Relaxed point defects in Ga2MgGeN4 (Pmn21)

Each is one defect in a periodic cell, named by the atoms that it adds and removes. Nearby atoms may have rearranged, and its site needn't be the most stable one. Unless it was free, the lattice is the bulk crystal's, which may come from another functional.

N in place of one Ga atom (Ga15Ge8Mg8N33, charge +1, atomic moments summing to 0.8 μB), loosely relaxed in r2SCAN:
64
Lattice="6.4745 5.5063 -5.1785 6.4745 -5.5063 -5.1785 -6.4745 5.5063 -5.1785" pbc="T T T"
N 6.472 4.673 -13.504
Ga 4.86 3.667 -12.955
Ga 8.091 3.677 -12.938
N 6.536 1.029 -11.062
N 4.743 3.637 -10.997
N 8.177 3.681 -10.989
N 1.76 9.153 -10.999
N 3.389 0.763 -10.876
N 9.747 0.835 -10.885
N 1.549 3.4 -10.839
N 3.195 6.228 -10.844
Ga 4.883 1.785 -10.366
Ga 8.121 1.848 -10.35
Mg 6.467 4.607 -10.355
Mg 0.094 10.166 -10.393
Ge 3.233 4.425 -10.287
Ga 1.625 7.341 -10.336
N 1.181 2.135 -10.244
N 1.355 1.973 -8.823
N 3.23 -1.053 -8.481
N 9.678 -1.055 -8.444
N -1.583 1.856 -8.39
N 4.998 1.884 -8.406
N 8.002 1.858 -8.404
N 3.243 4.439 -8.439
N -1.509 7.358 -8.426
N 1.528 7.35 -8.395
N 6.491 -0.843 -8.263
N -0.035 4.689 -8.295
N 6.493 4.733 -8.19
Mg 3.21 0.952 -8.048
Ga 8.062 -1.883 -7.766
Ga 4.846 -1.811 -7.767
Mg 9.674 0.883 -7.751
Ge -0.073 0.956 -7.842
Ge 6.487 0.979 -7.756
Ga 1.575 3.748 -7.795
Ga 8.123 3.684 -7.757
Mg 3.256 6.414 -7.797
Ge 0.002 6.492 -7.75
Ga -1.644 3.696 -7.742
Ga 4.887 3.683 -7.716
Mg -3.203 6.418 -7.706
N 0.047 1.037 -5.968
N 6.484 1.047 -5.886
N 1.732 3.651 -5.86
N 4.717 -1.816 -5.827
N 3.238 0.875 -5.838
N -1.702 3.566 -5.803
N 4.796 3.72 -5.775
N 6.663 -4.179 -5.706
Ge 3.21 -0.907 -5.204
Mg 6.382 -0.858 -5.182
Ga -1.61 1.764 -5.175
Ga 1.659 1.827 -5.217
Ga 4.849 1.852 -5.199
Ge -3.189 4.538 -5.185
Ge 3.24 4.542 -5.161
Mg -0.004 4.584 -5.206
Ga 4.777 -3.594 -5.131
N 3.237 -1.001 -3.327
N 1.579 1.84 -3.263
N -1.465 1.837 -3.189
Ge 0.091 1.036 -2.559

N in place of one Ga atom (Ga15Ge8Mg8N33, charge -1, atomic moments summing to 0.7 μB), loosely relaxed in r2SCAN:
64
Lattice="6.4745 5.5063 -5.1785 6.4745 -5.5063 -5.1785 -6.4745 5.5063 -5.1785" pbc="T T T"
N 6.476 4.68 -13.509
Ga 4.885 3.679 -12.948
Ga 8.085 3.695 -12.947
Mg 3.242 6.411 -12.944
N 1.626 3.473 -11.173
N 6.524 1.054 -11.06
N 4.726 3.625 -10.995
N 8.185 3.687 -10.984
N 1.741 9.158 -10.983
N 3.378 0.747 -10.93
N 9.764 0.86 -10.893
N 3.161 6.241 -10.869
N 0.876 2.503 -10.464
Ga 4.836 1.777 -10.367
Ga 8.132 1.844 -10.357
Ge 3.179 4.42 -10.354
Mg 0.116 10.281 -10.416
Mg 6.443 4.542 -10.3
Ga 1.61 7.335 -10.338
N 3.241 -1.066 -8.488
N 9.732 -1.02 -8.458
N 3.205 4.423 -8.489
N -1.513 1.83 -8.409
N 8.009 1.847 -8.403
N 5.002 1.87 -8.405
N -1.499 7.364 -8.408
N 1.526 7.354 -8.392
N 6.455 -0.835 -8.319
N -0.009 4.682 -8.29
N 6.483 4.711 -8.186
Ga 8.08 -1.877 -7.955
Mg 3.268 0.895 -7.877
Ga 4.844 -1.83 -7.764
Ge 6.49 0.961 -7.759
N 1.55 1.814 -7.791
Ga -1.613 3.661 -7.754
Mg 3.236 6.386 -7.802
Ge -0.017 0.946 -7.687
Ga 1.577 3.667 -7.728
Ga 4.856 3.678 -7.738
Ga 8.111 3.677 -7.74
Ge 0.005 6.482 -7.748
N 6.654 -4.089 -5.934
N 6.488 1.015 -5.883
N 4.721 -1.822 -5.824
N -0.105 0.921 -5.807
N -1.712 3.553 -5.815
N 4.815 3.73 -5.79
N 1.735 3.762 -5.764
N 3.331 0.837 -5.733
Ga 1.634 1.811 -5.471
Ga 4.849 -3.613 -5.16
Ge 3.235 -0.924 -5.168
Mg 6.438 -0.938 -5.184
Ga 4.881 1.856 -5.172
Ge -3.191 4.543 -5.192
Mg -0.032 4.605 -5.225
Ge 3.268 4.574 -5.153
Ga -1.673 1.749 -5.148
N 1.57 1.832 -3.426
N 3.242 -1.04 -3.296
N -1.524 1.836 -3.201
Ge 0.086 1.058 -2.676
Mg 3.234 0.926 -2.587

N in place of one Ga atom (Ga15Ge8Mg8N33, charge -3, atomic moments summing to 0.7 μB), loosely relaxed in r2SCAN:
64
Lattice="6.4745 5.5063 -5.1785 6.4745 -5.5063 -5.1785 -6.4745 5.5063 -5.1785" pbc="T T T"
N 6.466 4.637 -13.487
Ga 4.86 3.664 -12.956
Ga 8.091 3.673 -12.961
N 6.505 1.077 -11.041
N 4.803 3.637 -11.016
N 8.205 3.659 -11.011
N 1.806 3.81 -11.049
N 1.742 9.144 -10.987
N 3.374 0.77 -10.949
N 3.245 6.375 -10.931
N 9.728 0.867 -10.833
Ga 4.815 1.799 -10.361
Mg 6.493 4.543 -10.361
Ge 3.355 4.596 -10.367
Ga 1.641 7.323 -10.352
Ga 8.126 1.833 -10.346
N 1.157 3.132 -10.03
N 3.24 -1.075 -8.499
N 9.706 -1.05 -8.465
N 3.3 4.496 -8.507
N -1.485 1.842 -8.422
N 4.977 1.838 -8.4
N 7.999 1.828 -8.396
N 1.518 7.331 -8.399
N -1.525 7.355 -8.4
N 6.457 -0.846 -8.318
N 6.491 4.61 -8.326
N -0.078 4.727 -8.263
Ga 1.586 3.586 -8.068
Ga 4.853 -1.858 -7.78
Ga 8.065 -1.91 -7.822
Mg 3.28 0.855 -7.828
Ge 6.482 0.948 -7.762
Mg 9.734 0.906 -7.839
Ge -0.02 0.921 -7.697
N 1.57 1.74 -7.695
Ga -1.616 3.666 -7.749
Ga 4.879 3.67 -7.747
Ga 8.081 3.66 -7.747
Mg 3.244 6.396 -7.73
Ge -0.019 6.485 -7.724
N 6.343 -4.612 -6.004
N 6.482 1.047 -5.886
N 1.725 3.761 -5.874
N 4.722 -1.845 -5.844
N -0.128 0.923 -5.812
N -1.701 3.621 -5.816
N 4.756 3.647 -5.8
N 3.315 0.799 -5.69
Ga 1.61 1.841 -5.5
Mg 0.008 4.609 -5.254
Ga 4.984 -3.666 -5.205
Ge 3.239 -0.971 -5.165
Mg 6.367 -0.875 -5.173
Ga -1.643 1.829 -5.152
Ga 4.848 1.83 -5.161
Ge -3.209 4.573 -5.205
Ge 3.222 4.552 -5.182
Mg 6.508 4.629 -5.216
N 1.481 1.82 -3.37
N 3.222 -1.068 -3.293
N -1.556 1.839 -3.239
Ge -0.01 0.94 -2.607
Mg 3.177 0.918 -2.6

N in place of one Ga atom (Ga15Ge8Mg8N33, charge -5, atomic moments summing to 0.8 μB), loosely relaxed in r2SCAN:
64
Lattice="6.4745 5.5063 -5.1785 6.4745 -5.5063 -5.1785 -6.4745 5.5063 -5.1785" pbc="T T T"
N 6.454 4.606 -13.449
Ga 4.812 3.639 -12.955
Ga 8.074 3.654 -12.923
Mg 3.108 6.181 -12.757
N 1.735 4.716 -11.72
N 6.502 1.105 -11.064
N 4.671 3.617 -11.015
N 8.21 3.659 -10.974
N 1.735 9.129 -10.986
N 3.42 0.681 -10.938
N 9.699 0.879 -10.948
N 3.283 6.392 -10.666
Ge 3.043 4.406 -10.352
Mg 0.155 4.474 -10.389
Mg 6.41 4.506 -10.359
Mg 0.042 10.113 -10.362
Ga 4.802 1.79 -10.345
Ga 8.13 1.811 -10.332
Ga 1.623 7.285 -10.346
N 1.684 3.171 -9.939
N 9.788 -1.079 -8.657
N 3.227 -1.116 -8.473
N 6.347 -0.827 -8.507
N -1.585 1.754 -8.383
N 5.011 1.822 -8.395
N 8.018 1.8 -8.384
N 3.37 4.521 -8.382
N -1.56 7.326 -8.402
N 1.47 7.338 -8.39
N 6.538 4.627 -8.314
N -0.083 4.68 -8.228
Ga 8.058 -1.841 -8.032
Ga 1.643 3.611 -7.988
Mg 3.271 0.862 -7.886
Mg 3.259 6.433 -7.858
Ga 4.884 -1.839 -7.755
Ga -1.635 3.604 -7.76
Ga 8.1 3.631 -7.751
Ga 4.921 3.66 -7.763
Ge -0.054 0.901 -7.689
Ge 6.518 0.867 -7.724
N 1.537 1.721 -7.729
Ge -0.047 6.463 -7.745
N 6.347 -4.602 -5.922
N 6.424 1.053 -5.85
N 1.726 3.726 -5.857
N 4.79 -1.851 -5.797
N -0.109 0.898 -5.798
N -1.697 3.558 -5.829
N 4.806 3.627 -5.834
N 3.3 0.787 -5.723
Ga 1.607 1.801 -5.476
Mg -0.025 4.623 -5.37
Ge 3.276 4.561 -5.304
Ga 4.891 -3.723 -5.186
Ge 3.273 -0.973 -5.16
Ga 4.83 1.823 -5.166
Ge -3.189 4.497 -5.188
Ga -1.609 1.796 -5.084
N 3.234 -1.07 -3.291
N 1.511 1.809 -3.349
N -1.476 1.866 -3.175
Mg 3.18 0.9 -2.56
Ge 0.026 0.946 -2.537

N in place of one Ge atom (Ga16Ge7Mg8N33, charge +1), loosely relaxed in r2SCAN:
64
Lattice="6.4745 5.5063 -5.1785 6.4745 -5.5063 -5.1785 -6.4745 5.5063 -5.1785" pbc="T T T"
N 6.464 5.028 -13.397
Ga 4.835 3.774 -12.913
Ga 8.092 3.777 -12.914
N 6.466 1.046 -11.053
N 1.697 3.604 -10.981
N 4.736 3.682 -10.983
N 8.194 3.682 -10.984
N 1.699 9.19 -10.986
N 3.207 0.849 -10.853
N 9.725 0.849 -10.852
N 3.197 6.323 -10.88
Mg 6.465 4.629 -10.456
Ga 1.554 1.778 -10.33
Ga 4.838 1.844 -10.345
Ga 8.093 1.845 -10.344
Ge 3.196 4.518 -10.341
Ga 1.607 7.359 -10.347
N 3.253 -1.04 -8.478
N 9.675 -1.042 -8.478
N 3.17 4.397 -8.464
N 4.934 1.833 -8.395
N 7.996 1.833 -8.395
N 6.465 4.652 -8.354
N -1.506 7.441 -8.39
N 1.487 7.443 -8.39
N 6.465 -0.855 -8.269
N -1.262 1.687 -8.287
N 1.245 1.689 -8.287
N -0.01 4.707 -8.316
Ga 4.861 -1.874 -7.774
Ga 8.068 -1.876 -7.774
Mg 3.197 0.886 -7.786
Mg 9.735 0.885 -7.788
N -0.012 1.002 -7.766
Ge 6.466 0.958 -7.751
Ga 4.854 3.668 -7.767
Ga 8.075 3.668 -7.767
Mg 3.214 6.413 -7.806
Ga -1.541 3.647 -7.746
Ga 1.523 3.648 -7.746
Ge -0.009 6.514 -7.748
N -0.01 1.056 -6.22
N 6.465 -4.488 -5.947
N 6.466 1.05 -5.877
N 4.759 -1.902 -5.802
N -1.722 3.662 -5.821
N 1.704 3.662 -5.822
N 4.756 3.684 -5.807
N 3.26 0.818 -5.7
Ga -1.647 1.814 -5.278
Ga 1.627 1.814 -5.279
Ga 4.903 -3.728 -5.151
Ge 3.259 -0.988 -5.162
Mg 6.465 -0.901 -5.232
Ga 4.851 1.853 -5.169
Ge -3.243 4.541 -5.173
Ge 3.224 4.54 -5.172
Mg -0.009 4.608 -5.175
Mg 6.465 4.644 -5.175
N 3.285 -1.11 -3.285
N -1.513 1.805 -3.315
N 1.493 1.803 -3.316
Ge -0.01 0.936 -2.635
Mg 3.241 0.906 -2.628

N in place of one Ge atom (Ga16Ge7Mg8N33, charge -1), loosely relaxed in r2SCAN:
64
Lattice="6.4745 5.5063 -5.1785 6.4745 -5.5063 -5.1785 -6.4745 5.5063 -5.1785" pbc="T T T"
N 6.476 4.331 -13.414
Ga 4.866 3.577 -12.961
Ga 8.086 3.576 -12.961
Mg 3.372 6.398 -12.987
N 6.476 1.068 -11.061
N 1.699 3.645 -10.978
N 4.712 3.637 -10.998
N 8.242 3.636 -10.997
N 1.706 9.164 -11.012
N 3.259 6.336 -10.911
N 3.178 0.865 -10.806
N 9.775 0.865 -10.805
Mg 6.477 4.686 -10.849
Ge 3.233 4.534 -10.351
Ga 1.642 7.326 -10.359
Ga 1.536 1.827 -10.273
Ga 4.84 1.842 -10.331
Ga 8.112 1.841 -10.33
Mg 0.001 10.079 -10.223
N 3.232 -1.068 -8.459
N 9.72 -1.067 -8.458
N 3.243 4.439 -8.474
N 4.931 1.81 -8.382
N 8.022 1.81 -8.381
N 6.477 4.669 -8.443
N -1.585 7.229 -8.414
N 1.588 7.228 -8.413
N 6.476 -0.851 -8.279
N -1.25 1.914 -8.27
N 1.254 1.913 -8.272
N 0.002 4.715 -8.288
Ga 4.865 -1.851 -7.763
Ga 8.087 -1.851 -7.764
Mg 3.105 0.891 -7.811
Ga 4.895 3.67 -7.798
Ga 8.059 3.669 -7.797
Mg 3.298 6.38 -7.757
Ge 0.001 6.498 -7.768
Ge 6.476 0.95 -7.749
N 0.002 1.349 -7.746
Ga -1.583 3.75 -7.733
Ga 1.586 3.749 -7.734
N 0.001 1.248 -6.23
N 6.477 -4.522 -5.906
N 6.477 1.041 -5.882
N 4.778 -1.862 -5.798
N -1.735 3.734 -5.796
N 1.74 3.735 -5.798
N 4.771 3.659 -5.835
N 3.22 0.831 -5.735
Ga -1.611 1.875 -5.261
Ga 1.614 1.875 -5.263
Ge 3.245 -0.97 -5.173
Mg 6.476 -0.889 -5.185
Ga 4.836 1.82 -5.181
Mg 0.003 4.634 -5.182
Ga 4.943 -3.68 -5.093
Ge -3.275 4.549 -5.147
Ge 3.279 4.55 -5.145
N 3.235 -1.067 -3.296
N -1.492 1.831 -3.287
N 1.496 1.831 -3.289
Ge 0.002 0.925 -2.621
Mg 3.18 0.874 -2.58

N in place of one Ge atom (Ga16Ge7Mg8N33, charge -3), loosely relaxed in r2SCAN:
64
Lattice="6.4745 5.5063 -5.1785 6.4745 -5.5063 -5.1785 -6.4745 5.5063 -5.1785" pbc="T T T"
N 6.477 4.168 -13.27
Ga 4.799 3.509 -12.963
Ga 8.153 3.508 -12.963
Mg 3.44 6.446 -13.027
Mg 6.477 4.72 -11.144
N 6.476 1.073 -11.046
N 4.687 3.628 -11.009
N 8.267 3.628 -11.009
N 1.701 3.756 -11
N 3.268 6.363 -10.929
N 1.688 9.196 -10.939
N 3.237 0.851 -10.84
N 9.717 0.85 -10.841
Ga 1.545 1.871 -10.472
Ga 1.641 7.336 -10.372
Ga 4.844 1.857 -10.306
Ga 8.109 1.857 -10.306
Mg 0.002 4.635 -10.317
Ge 3.247 4.564 -10.341
Mg 0.002 10.299 -10.045
N 3.218 -1.022 -8.47
N 9.735 -1.021 -8.47
N -1.275 1.923 -8.541
N 1.276 1.92 -8.539
N 3.255 4.422 -8.463
N 4.919 1.809 -8.357
N 8.033 1.809 -8.357
N -1.587 7.179 -8.435
N 1.59 7.179 -8.435
N 6.476 -0.83 -8.33
N 6.476 4.568 -8.308
N -0.001 1.202 -8.24
N 0.002 4.698 -8.245
Ga 8.099 -1.782 -7.75
Mg 3.038 0.939 -7.848
Ge 6.477 0.954 -7.755
Ga -1.581 3.659 -7.773
Ga 1.584 3.658 -7.773
Ge 0.002 6.49 -7.754
Ga 4.853 -1.782 -7.75
Ga 4.914 3.674 -7.731
Ga 8.039 3.674 -7.732
Mg -3.261 6.337 -7.728
Mg 3.265 6.336 -7.729
N 6.476 -4.476 -6.075
N 6.476 1.049 -5.887
N 4.778 -1.749 -5.821
N 3.21 0.856 -5.75
N -1.73 3.683 -5.816
N 1.735 3.684 -5.816
N 4.791 3.69 -5.76
Ga 4.932 -3.635 -5.294
Ge 3.231 -0.943 -5.162
Ga 4.837 1.831 -5.193
Ge -3.251 4.552 -5.158
Mg 0.002 4.608 -5.234
Ge 3.256 4.552 -5.158
N 0.003 0.998 -5.103
Ga -1.637 1.863 -5.113
Ga 1.642 1.864 -5.113
N 3.223 -1.082 -3.283
N -1.632 1.909 -3.141
N 1.635 1.909 -3.141
Ge 0.002 0.938 -2.929

N in place of one Ge atom (Ga16Ge7Mg8N33, charge -5), loosely relaxed in r2SCAN:
64
Lattice="6.4745 5.5063 -5.1785 6.4745 -5.5063 -5.1785 -6.4745 5.5063 -5.1785" pbc="T T T"
N 6.557 4.254 -13.833
Ga 8.053 3.663 -13.001
Ga 5.071 4.589 -12.856
Mg 3.164 6.475 -12.878
N 5.203 6.552 -12.56
N 6.484 1.034 -11.059
N 8.223 3.629 -11.019
N 1.723 3.678 -10.988
N 4.768 3.752 -11.004
N 1.81 9.121 -11.03
N 3.254 0.801 -10.893
N 9.731 0.816 -10.944
N 3.092 6.33 -10.801
Ga 8.148 1.795 -10.388
Ga 4.829 1.869 -10.445
Ga 1.564 1.803 -10.315
Mg 6.523 4.475 -10.256
Ge 3.217 4.553 -10.31
Ga 1.577 7.352 -10.274
N 3.268 -1.061 -8.487
N 9.702 -0.929 -8.497
N 4.941 1.807 -8.462
N 1.633 1.89 -8.475
N -1.739 1.959 -8.483
N 7.953 1.826 -8.442
N 3.27 4.484 -8.449
N -1.55 7.158 -8.415
N 1.557 7.264 -8.352
N 6.487 -0.845 -8.291
N 0.051 4.66 -8.301
N 6.472 4.535 -8.151
Ga 4.868 -1.865 -7.76
Mg 3.167 0.89 -7.846
Ge 6.445 0.957 -7.779
Ga 1.614 3.58 -7.799
Ga 4.823 3.613 -7.757
Ga 8.118 3.634 -7.767
Ga -1.598 3.725 -7.835
Mg -3.228 6.419 -7.751
Mg 3.283 6.403 -7.829
Ge -0.019 6.472 -7.777
Ga 8.169 -1.797 -7.732
N 6.497 -4.452 -6.063
N 6.455 1.061 -5.907
N -1.671 3.664 -5.884
N 4.767 -1.83 -5.8
N 3.267 0.836 -5.763
N 4.703 3.627 -5.835
N 1.712 3.658 -5.823
Ga -1.538 1.7 -5.52
Mg 6.503 4.611 -5.396
Ga 4.938 -3.724 -5.203
Ge 3.24 -0.946 -5.195
Mg 6.489 -0.894 -5.195
Ga 1.688 1.828 -5.15
Ge -3.179 4.51 -5.179
Ge 3.23 4.543 -5.171
Mg 0.008 4.578 -5.205
Ga 4.853 1.847 -5.089
N 0.098 0.897 -4.995
N 3.187 -0.997 -3.326
N -1.588 1.898 -3.248
N 1.656 1.936 -3.164
Ge 0.014 0.988 -2.952

N in place of one Ge atom (Ga16Ge7Mg8N33, charge -2, atomic moments summing to 0.7 μB), loosely relaxed in r2SCAN:
64
Lattice="6.4745 5.5063 -5.1785 6.4745 -5.5063 -5.1785 -6.4745 5.5063 -5.1785" pbc="T T T"
N 6.476 4.511 -13.488
Ga 4.917 3.648 -12.98
Ga 8.035 3.648 -12.981
Mg 3.43 6.421 -13.021
N 6.477 1.034 -11.052
N 4.722 3.608 -11.011
N 8.231 3.609 -11.012
N 1.708 3.701 -10.988
N 1.726 9.142 -10.994
N 3.261 6.336 -10.93
N 3.207 0.833 -10.832
N 9.746 0.833 -10.833
Ga 1.513 1.819 -10.484
Mg 6.476 4.555 -10.521
Ge 3.253 4.537 -10.365
Ga 1.643 7.313 -10.359
Ga 4.832 1.813 -10.333
Ga 8.121 1.813 -10.333
Mg 0.002 10.135 -10.337
N 3.211 -1.032 -8.474
N 9.741 -1.032 -8.474
N -1.241 1.927 -8.519
N 1.245 1.927 -8.518
N 3.255 4.444 -8.482
N 4.914 1.786 -8.384
N 8.039 1.786 -8.384
N -1.549 7.27 -8.412
N 1.552 7.27 -8.412
N 6.476 -0.851 -8.31
N 6.476 4.532 -8.325
N 0.002 4.701 -8.284
Ga 8.116 -1.804 -7.75
Mg 3.048 0.915 -7.843
Ge 6.476 0.941 -7.764
N 0.002 1.735 -7.836
Ga 4.883 3.637 -7.76
Ga 8.07 3.637 -7.76
Ga -1.596 3.71 -7.781
Ga 1.6 3.71 -7.78
Ge 0.002 6.487 -7.76
Ga 4.837 -1.803 -7.75
Mg -3.236 6.379 -7.739
Mg 3.24 6.379 -7.739
N 6.477 1.038 -5.893
N 4.77 -1.805 -5.809
N 3.217 0.83 -5.751
N 4.753 3.636 -5.815
N -1.733 3.665 -5.839
N 1.737 3.665 -5.839
Ga 4.965 -3.688 -5.306
Ge 3.225 -0.969 -5.186
Mg 6.477 -0.888 -5.182
Ga 4.835 1.806 -5.181
Ge -3.255 4.527 -5.158
Ge 3.259 4.527 -5.158
Mg 0.002 4.572 -5.215
N 0.002 0.982 -5.062
Ga -1.637 1.844 -5.129
Ga 1.641 1.845 -5.129
N 3.223 -1.063 -3.304
N -1.634 1.9 -3.153
N 1.637 1.899 -3.153
Ge 0.001 0.942 -2.96
N 0.002 0.979 -0.931

N in place of one Ge atom (Ga16Ge7Mg8N33, charge -4, atomic moments summing to 0.7 μB), loosely relaxed in r2SCAN:
64
Lattice="6.4745 5.5063 -5.1785 6.4745 -5.5063 -5.1785 -6.4745 5.5063 -5.1785" pbc="T T T"
N 6.529 4.432 -13.625
Ga 8.064 3.681 -12.993
Ga 4.941 3.776 -12.984
N 6.485 1.048 -11.047
N 4.727 3.644 -11.009
N 8.243 3.623 -11.015
N 1.715 3.685 -10.986
N 1.769 9.142 -11.009
N 3.246 0.811 -10.88
N 9.724 0.813 -10.909
N 3.151 6.318 -10.858
Ga 4.823 1.823 -10.354
Ga 8.142 1.812 -10.361
Mg 6.492 4.511 -10.433
Ga 1.559 1.812 -10.317
Ge 3.23 4.54 -10.327
Ga 1.625 7.339 -10.311
N 9.707 -1.054 -8.509
N 3.259 -1.038 -8.475
N 1.604 1.918 -8.465
N -1.614 2.054 -8.484
N 3.283 4.495 -8.461
N 4.952 1.806 -8.406
N 8.003 1.812 -8.411
N -1.532 7.318 -8.385
N 1.561 7.295 -8.379
N 6.487 -0.837 -8.289
N 6.48 4.538 -8.268
N 0.029 4.729 -8.306
Ga 4.861 -1.853 -7.761
Mg 9.685 0.837 -7.769
Mg 3.151 0.912 -7.83
Ge 6.47 0.958 -7.759
Ga 1.616 3.62 -7.811
Ga 4.862 3.644 -7.763
Ga 8.099 3.655 -7.763
Ga -1.607 3.812 -7.803
Mg 3.281 6.413 -7.813
Ge 0.015 6.506 -7.753
Ga 8.115 -1.825 -7.73
Mg -3.232 6.439 -7.738
N -1.329 1.173 -7.446
N 6.491 -4.469 -6.068
N 6.474 1.052 -5.884
N -1.689 3.71 -5.867
N 4.771 -1.828 -5.797
N 4.745 3.642 -5.824
N 1.719 3.664 -5.84
N 3.28 0.838 -5.741
Ga -1.541 1.758 -5.494
Ga 4.931 -3.719 -5.235
Ge 3.24 -0.952 -5.184
Mg 6.49 -0.899 -5.193
Ga 1.682 1.836 -5.158
Ge -3.208 4.528 -5.165
Ge 3.237 4.527 -5.189
Mg 0.015 4.584 -5.2
Mg 6.503 4.647 -5.241
Ga 4.858 1.836 -5.143
N 0.084 0.925 -5.046
N 3.191 -0.967 -3.313
N -1.595 1.907 -3.258
N 1.647 1.916 -3.173
Ge 0.009 0.971 -2.987

Mg in place of one N atom (Ga16Ge8Mg9N31, charge +1), loosely relaxed in r2SCAN:
64
Lattice="6.4745 5.5063 -5.1785 6.4745 -5.5063 -5.1785 -6.4745 5.5063 -5.1785" pbc="T T T"
N 6.477 4.608 -13.65
Ga 4.896 3.718 -12.997
Ga 8.059 3.719 -12.999
N 6.477 1.156 -11.058
N 3.163 0.818 -10.961
N 9.79 0.818 -10.967
N 1.763 3.744 -10.998
N 4.863 3.72 -10.978
N 8.091 3.722 -10.98
N 1.743 9.171 -11.004
N 3.344 6.412 -10.88
Mg 6.479 5.226 -10.788
Ga 4.684 1.771 -10.49
Ga 8.27 1.771 -10.493
Ga 1.595 1.89 -10.401
Ge 3.29 4.602 -10.36
Ga 1.661 7.356 -10.351
Mg 6.477 3.09 -9.622
N 3.232 -0.972 -8.478
N 9.723 -0.971 -8.478
N -1.519 1.912 -8.502
N 1.513 1.906 -8.491
N 5.004 1.939 -8.498
N 7.949 1.939 -8.501
N 3.226 4.509 -8.496
N 6.477 4.711 -8.356
N -1.526 7.373 -8.403
N 1.532 7.373 -8.405
N 6.478 -0.79 -8.311
N 0.003 4.726 -8.292
Mg 3.254 6.442 -7.861
Ga 4.851 -1.752 -7.752
Ge -0.01 0.948 -7.823
Mg 3.202 0.992 -7.804
Ge 6.477 0.981 -7.761
Mg 9.749 0.992 -7.805
Ga -1.593 3.702 -7.802
Ga 1.597 3.7 -7.798
Ge 0.004 6.517 -7.777
Ga 8.105 -1.751 -7.748
Ga 4.786 3.758 -7.719
Ga 8.167 3.758 -7.721
N 6.477 -4.437 -5.928
N 6.478 1.081 -5.899
N 4.716 -1.76 -5.824
N -1.697 3.725 -5.841
N 1.704 3.723 -5.836
N 4.738 3.665 -5.823
N 3.137 0.907 -5.701
Mg 6.477 4.618 -5.296
Ga 4.881 -3.615 -5.231
Ge 3.19 -0.903 -5.182
Mg 6.477 -0.867 -5.196
Ga 4.82 1.849 -5.17
Ge -3.234 4.547 -5.17
Ge 3.24 4.549 -5.17
Mg 0.004 4.677 -5.224
Ga -1.462 1.949 -5.099
Ga 1.472 1.947 -5.09
N 3.252 -0.994 -3.318
N -1.535 1.928 -3.153
N 1.543 1.929 -3.145
Mg 3.227 0.936 -2.677
Ge 0.004 1.037 -2.608

Mg in place of one N atom (Ga16Ge8Mg9N31, charge +3), loosely relaxed in r2SCAN:
64
Lattice="6.4745 5.5063 -5.1785 6.4745 -5.5063 -5.1785 -6.4745 5.5063 -5.1785" pbc="T T T"
N 6.478 4.771 -13.339
Ga 4.841 3.718 -12.945
Ga 8.113 3.718 -12.944
N 6.477 1.14 -11.052
N 3.153 0.825 -10.958
N 9.8 0.825 -10.958
N 1.756 3.704 -11.025
N 4.836 3.698 -10.955
N 8.118 3.698 -10.955
N 1.703 9.194 -10.972
Mg 6.477 5.055 -10.9
N 3.248 6.374 -10.921
Ga 4.689 1.755 -10.477
Ga 8.264 1.755 -10.477
Ga 1.595 1.883 -10.404
Ge 3.264 4.572 -10.356
Ga 1.61 7.365 -10.35
Mg 0.002 10.163 -10.326
Mg 6.477 3.055 -9.581
N 3.243 -0.98 -8.481
N 9.711 -0.98 -8.481
N 5.009 1.94 -8.488
N 7.945 1.94 -8.487
N 3.236 4.525 -8.494
N -1.53 1.935 -8.447
N 1.536 1.936 -8.447
N 6.477 4.702 -8.387
N -1.515 7.41 -8.402
N 1.52 7.41 -8.403
N 6.476 -0.802 -8.315
N 0.002 4.743 -8.305
Mg 3.257 6.459 -7.861
Ga 4.868 -1.779 -7.784
Ga 8.085 -1.779 -7.785
Mg 3.259 0.98 -7.829
Ge 6.477 0.967 -7.758
Mg 9.695 0.981 -7.83
Ge 0.004 1.126 -7.827
Ga -1.606 3.766 -7.797
Ga 1.612 3.767 -7.797
Ge 0.002 6.532 -7.767
Ga 4.802 3.766 -7.704
Ga 8.152 3.766 -7.704
N 6.477 -4.444 -5.937
N 6.477 1.062 -5.899
N 4.724 -1.803 -5.845
N -1.719 3.725 -5.848
N 1.724 3.726 -5.848
N 4.776 3.688 -5.794
N 3.231 0.867 -5.743
Ga 4.884 -3.624 -5.226
Ge 3.216 -0.934 -5.177
Mg 6.477 -0.881 -5.22
Ga -1.713 1.941 -5.188
Ga 1.712 1.939 -5.193
Ga 4.867 1.859 -5.171
Ge -3.257 4.56 -5.168
Ge 3.261 4.559 -5.168
Mg 0.002 4.661 -5.218
N 3.244 -0.982 -3.316
N -1.498 1.893 -3.282
N 1.501 1.893 -3.284
Mg 3.221 0.953 -2.684
Ge 0.002 0.993 -2.632
